Relaxed structures: Cmcm TaB(010) on P63/mmc Mg(0001)

5 cells of TaB(010) on 6 of Mg(0001), with [001] along [11-20]; the film is strained by −0.2% and −0.3% in the plane and +0.3% along its normal. The learned potential PET-MAD placed the film on the substrate, for up to three pairs of terminations. DFT then relaxed up to 6 Å on each side of the interface, with the rest of the substrate held and the rest of the film rigid, and the same atoms of each slab alone.

The interface (30 B, 30 Mg and 30 Ta atoms), relaxed in r2SCAN+rVV10:
90
Lattice="3.1418 0 0 0 16.3251 0 0 0 38.4" pbc="T T F"
Mg 1.571 0.907 7.254
Mg 0 3.628 7.254
Mg 1.571 6.349 7.254
Mg 0 9.07 7.254
Mg 1.571 11.791 7.254
Mg 0 14.511 7.254
Mg 0.001 1.813 9.87
Mg 1.572 4.534 9.87
Mg 0.001 7.255 9.87
Mg 1.572 9.975 9.87
Mg 0.001 12.696 9.87
Mg 1.572 15.417 9.87
Mg 1.571 0.907 12.467
Mg 0 3.628 12.467
Mg 1.571 6.349 12.467
Mg 0 9.069 12.467
Mg 1.571 11.79 12.467
Mg 0 14.511 12.467
Mg 1.681 4.601 14.826
Mg 3.106 1.691 14.895
Mg 1.539 15.4 15.013
Mg 1.597 10.003 15.121
Mg 0.1 7.259 15.325
Mg 0.042 12.746 15.328
Mg 0.205 3.498 17.006
Mg 1.779 1.354 17.93
Mg 1.782 5.526 18.017
Mg 1.791 8.455 18.035
Mg 1.781 11.589 18.033
Mg 1.818 14.699 18.051
Ta 0.226 3.432 19.936
Ta 0.227 0.113 20.019
Ta 0.219 6.762 20.042
Ta 0.225 9.981 20.032
Ta 0.225 13.201 20.036
B 1.798 1.793 20.774
B 1.794 5.073 20.773
B 1.794 8.358 20.83
B 1.796 11.591 20.828
B 1.797 14.835 20.817
B 0.227 1.795 21.737
B 0.225 5.068 21.741
B 0.224 8.35 21.808
B 0.226 11.593 21.802
B 0.227 14.845 21.793
Ta 1.798 0.165 22.544
Ta 1.797 3.431 22.519
Ta 1.795 6.7 22.55
Ta 1.796 9.967 22.572
Ta 1.797 13.225 22.566
Ta 0.227 1.803 24.385
Ta 0.226 5.061 24.386
Ta 0.226 8.328 24.4
Ta 0.226 11.595 24.404
Ta 0.227 14.862 24.397
B 1.797 0.167 25.123
B 1.797 3.432 25.123
B 1.797 6.697 25.123
B 1.797 9.962 25.123
B 1.797 13.227 25.123
B 0.226 0.167 26.166
B 0.226 3.432 26.166
B 0.226 6.697 26.166
B 0.226 9.962 26.166
B 0.226 13.227 26.166
Ta 1.798 1.8 26.897
Ta 1.798 5.066 26.897
Ta 1.798 8.33 26.897
Ta 1.798 11.595 26.897
Ta 1.798 14.86 26.897
Ta 0.227 0.165 28.704
Ta 0.227 3.43 28.704
Ta 0.227 6.695 28.704
Ta 0.227 9.96 28.704
Ta 0.227 13.225 28.704
B 1.796 1.798 29.467
B 1.796 5.063 29.467
B 1.796 8.328 29.467
B 1.796 11.593 29.467
B 1.796 14.858 29.467
B 0.225 1.796 30.44
B 0.225 5.061 30.44
B 0.225 8.326 30.44
B 0.225 11.591 30.44
B 0.225 14.856 30.44
Ta 1.795 0.167 31.205
Ta 1.795 3.432 31.205
Ta 1.795 6.697 31.205
Ta 1.795 9.962 31.205
Ta 1.795 13.227 31.205

The strained slab of Cmcm TaB(010) alone (30 B and 30 Ta atoms), relaxed in r2SCAN+rVV10:
60
Lattice="3.1418 0 0 0 16.3251 0 0 0 25.6" pbc="T T F"
Ta 0.25 0.161 7.196
Ta 0.25 3.427 7.196
Ta 0.25 6.691 7.196
Ta 0.25 9.957 7.196
Ta 0.25 13.222 7.196
B 1.821 1.794 7.951
B 1.821 5.059 7.952
B 1.821 8.324 7.951
B 1.821 11.589 7.951
B 1.821 14.854 7.952
B 0.251 1.794 8.927
B 0.251 5.059 8.928
B 0.251 8.324 8.927
B 0.251 11.589 8.927
B 0.251 14.854 8.928
Ta 1.822 0.161 9.702
Ta 1.822 3.426 9.702
Ta 1.822 6.691 9.702
Ta 1.822 9.956 9.702
Ta 1.822 13.221 9.702
Ta 0.251 1.794 11.557
Ta 0.251 5.059 11.557
Ta 0.251 8.324 11.557
Ta 0.251 11.589 11.557
Ta 0.251 14.854 11.557
B 1.822 0.161 12.282
B 1.822 3.426 12.282
B 1.822 6.691 12.282
B 1.822 9.956 12.282
B 1.822 13.221 12.282
B 0.251 0.161 13.325
B 0.251 3.426 13.325
B 0.251 6.691 13.325
B 0.251 9.956 13.325
B 0.251 13.221 13.325
Ta 1.822 1.794 14.055
Ta 1.822 5.059 14.055
Ta 1.822 8.324 14.055
Ta 1.822 11.589 14.055
Ta 1.822 14.854 14.055
Ta 0.251 0.159 15.862
Ta 0.251 3.424 15.862
Ta 0.251 6.689 15.862
Ta 0.251 9.954 15.862
Ta 0.251 13.219 15.862
B 1.82 1.792 16.625
B 1.82 5.057 16.625
B 1.82 8.322 16.625
B 1.82 11.587 16.625
B 1.82 14.852 16.625
B 0.249 1.79 17.599
B 0.249 5.055 17.599
B 0.249 8.32 17.599
B 0.249 11.585 17.599
B 0.249 14.85 17.599
Ta 1.819 0.161 18.363
Ta 1.819 3.426 18.363
Ta 1.819 6.691 18.363
Ta 1.819 9.956 18.363
Ta 1.819 13.221 18.363

The interface (30 B, 30 Mg and 30 Ta atoms), relaxed in r2SCAN+rVV10:
90
Lattice="3.1418 0 0 0 16.3251 0 0 0 38.4" pbc="T T F"
Mg 1.571 0.907 7.3
Mg 0 3.628 7.3
Mg 1.571 6.349 7.3
Mg 0 9.07 7.3
Mg 1.571 11.791 7.3
Mg 0 14.511 7.3
Mg 0.001 1.813 9.917
Mg 1.572 4.534 9.917
Mg 0.001 7.255 9.917
Mg 1.572 9.975 9.917
Mg 0.001 12.696 9.917
Mg 1.572 15.417 9.917
Mg 1.571 0.907 12.514
Mg 0 3.628 12.514
Mg 1.571 6.349 12.514
Mg 0 9.069 12.514
Mg 1.571 11.79 12.514
Mg 0 14.511 12.514
Mg 3.13 7.229 15.025
Mg 0.02 12.723 14.982
Mg 1.572 15.4 15.045
Mg 3.134 1.775 15.088
Mg 1.56 4.5 15.091
Mg 1.557 10.02 15.198
Mg 1.544 0.645 17.629
Mg 3.116 3.553 17.633
Mg 1.544 6.334 17.601
Mg 3.12 8.784 17.634
Mg 3.121 14.476 17.574
Mg 3.053 11.587 17.691
B 3.103 0.253 19.584
B 3.103 6.735 19.565
B 3.096 13.263 19.636
B 3.098 10.03 19.672
B 3.102 3.483 19.87
Ta 1.531 14.929 20.128
Ta 1.53 1.897 20.228
Ta 1.531 5.074 20.197
Ta 1.531 8.377 20.162
Ta 1.523 11.648 20.235
Ta 3.1 0.221 22.018
Ta 3.1 6.751 22.016
Ta 3.099 10.014 22.039
Ta 3.099 13.285 22.026
Ta 3.101 3.487 22.12
B 1.53 1.842 22.744
B 1.53 5.131 22.74
B 1.529 8.381 22.72
B 1.528 11.651 22.731
B 1.529 14.915 22.714
B 3.1 5.137 23.849
B 3.1 8.381 23.821
B 3.1 11.652 23.826
B 3.1 14.914 23.815
B 3.1 1.836 23.851
Ta 1.529 0.208 24.558
Ta 1.529 3.488 24.577
Ta 1.529 6.761 24.558
Ta 1.529 10.014 24.557
Ta 1.529 13.286 24.555
Ta 3.1 1.854 26.364
Ta 3.1 5.119 26.364
Ta 3.1 8.384 26.364
Ta 3.1 11.649 26.364
Ta 3.1 14.914 26.364
B 1.529 0.221 27.085
B 1.529 3.486 27.085
B 1.529 6.751 27.085
B 1.529 10.016 27.085
B 1.529 13.281 27.085
B 3.1 0.221 28.165
B 3.1 3.486 28.165
B 3.1 6.751 28.165
B 3.1 10.016 28.165
B 3.1 13.281 28.165
Ta 1.53 1.853 28.847
Ta 1.53 5.118 28.847
Ta 1.53 8.383 28.847
Ta 1.53 11.648 28.847
Ta 1.53 14.913 28.847
Ta 3.103 0.221 30.75
Ta 3.103 3.486 30.75
Ta 3.103 6.751 30.75
Ta 3.103 10.016 30.75
Ta 3.103 13.281 30.75
B 1.532 1.853 31.129
B 1.532 5.118 31.129
B 1.532 8.383 31.129
B 1.532 11.648 31.129
B 1.532 14.913 31.129

The strained slab of Cmcm TaB(010) alone (30 B and 30 Ta atoms), relaxed in r2SCAN+rVV10:
60
Lattice="3.1418 0 0 0 16.3251 0 0 0 25.6" pbc="T T F"
B 3.1 0.219 7.046
B 3.1 3.484 7.046
B 3.1 6.749 7.046
B 3.1 10.014 7.046
B 3.1 13.279 7.046
Ta 1.529 1.852 7.478
Ta 1.529 5.117 7.478
Ta 1.529 8.382 7.478
Ta 1.529 11.647 7.478
Ta 1.529 14.912 7.478
Ta 3.1 0.22 9.396
Ta 3.1 3.485 9.396
Ta 3.1 6.75 9.396
Ta 3.1 10.015 9.396
Ta 3.1 13.28 9.396
B 1.529 1.852 10.067
B 1.529 5.117 10.067
B 1.529 8.382 10.067
B 1.529 11.647 10.067
B 1.529 14.912 10.067
B 3.1 1.852 11.167
B 3.1 5.117 11.167
B 3.1 8.382 11.167
B 3.1 11.647 11.167
B 3.1 14.912 11.167
Ta 1.529 0.22 11.895
Ta 1.529 3.485 11.895
Ta 1.529 6.75 11.895
Ta 1.529 10.015 11.895
Ta 1.529 13.28 11.895
Ta 3.1 1.852 13.707
Ta 3.1 5.117 13.707
Ta 3.1 8.382 13.707
Ta 3.1 11.647 13.707
Ta 3.1 14.912 13.707
B 1.529 0.219 14.428
B 1.529 3.484 14.428
B 1.529 6.749 14.428
B 1.529 10.014 14.428
B 1.529 13.279 14.428
B 3.1 0.219 15.508
B 3.1 3.484 15.508
B 3.1 6.749 15.508
B 3.1 10.014 15.508
B 3.1 13.279 15.508
Ta 1.53 1.851 16.19
Ta 1.53 5.116 16.19
Ta 1.53 8.381 16.19
Ta 1.53 11.646 16.19
Ta 1.53 14.911 16.19
Ta 3.104 0.219 18.094
Ta 3.104 3.484 18.094
Ta 3.104 6.749 18.094
Ta 3.104 10.014 18.094
Ta 3.104 13.279 18.094
B 1.533 1.851 18.472
B 1.533 5.116 18.472
B 1.533 8.381 18.472
B 1.533 11.646 18.472
B 1.533 14.912 18.472
